Relaxed structures from a DFT study of the aqueous cleavage of the Zr-O bond of Zr(OH)3-OSi(OH)3 (a cluster model of a silicate of Zr) by acid hydrolysis with H3O⁺; 3 further explicit waters, hydrolysis

They can include metastable forms and fragments. Learned potentials proposed many of the starting structures.

The reactants' complex (15 H, 11 O, 1 Si and 1 Zr atoms, charge +1, singlet), relaxed in B3LYP-D4 in a continuum of water:
28
pbc="F F F"
O 0.916 -3.767 -0.225
Si 0.642 -2.292 0.434
O -0.231 -2.421 1.841
O 2.154 -1.745 0.732
O -0.222 -1.308 -0.494
Zr -0.725 0.303 -1.573
O 0.377 0.024 -3.206
O -2.488 -0.191 -2.286
O -1.274 2.467 -2.166
O -0.627 0.183 2.659
O 1.059 1.501 -0.8
O 1.832 0.846 1.657
O -1.542 1.158 0.364
H 0.155 -4.314 -0.469
H 0.112 -3.009 2.532
H 2.207 -0.831 1.094
H 1.324 0.153 -3.354
H -3.406 0.053 -2.452
H -1.813 2.594 -2.964
H 1.02 0.752 2.209
H -1.092 0.357 3.492
H -0.596 -0.796 2.547
H 1.847 1.504 -1.366
H 1.375 1.322 0.132
H -0.567 3.133 -2.201
H 2.457 1.385 2.164
H -1.661 2.117 0.446
H -1.233 0.821 1.253

The products' complex (15 H, 11 O, 1 Si and 1 Zr atoms, charge +1, singlet), relaxed in B3LYP-D4 in a continuum of water:
28
pbc="F F F"
O -0.639 3.769 -3.012
Si -0.632 2.459 -2.039
O -0.415 1.104 -2.91
O -1.995 2.434 -1.146
O 0.701 2.582 -1.062
Zr -0.754 -1.078 0.534
O -0.746 -1.121 -1.484
O -1.958 0.529 0.741
O -0.391 -0.764 2.827
O 3.278 -1.216 0.661
O -1.946 -2.585 0.895
O 1.031 0.302 0.424
O 0.945 -2.526 0.909
H -1.401 3.934 -3.587
H -0.533 0.236 -2.427
H -2.045 1.734 -0.435
H -1.226 -1.794 -1.991
H -2.231 0.914 1.587
H -0.066 -1.52 3.343
H 1.004 1.134 -0.108
H 3.842 -1.437 -0.098
H 3.885 -1.082 1.407
H 0.759 3.341 -0.461
H -2.063 -3.505 1.163
H -1.106 -0.368 3.351
H 1.95 -0.054 0.427
H 0.869 -3.218 1.585
H 1.884 -2.204 0.901
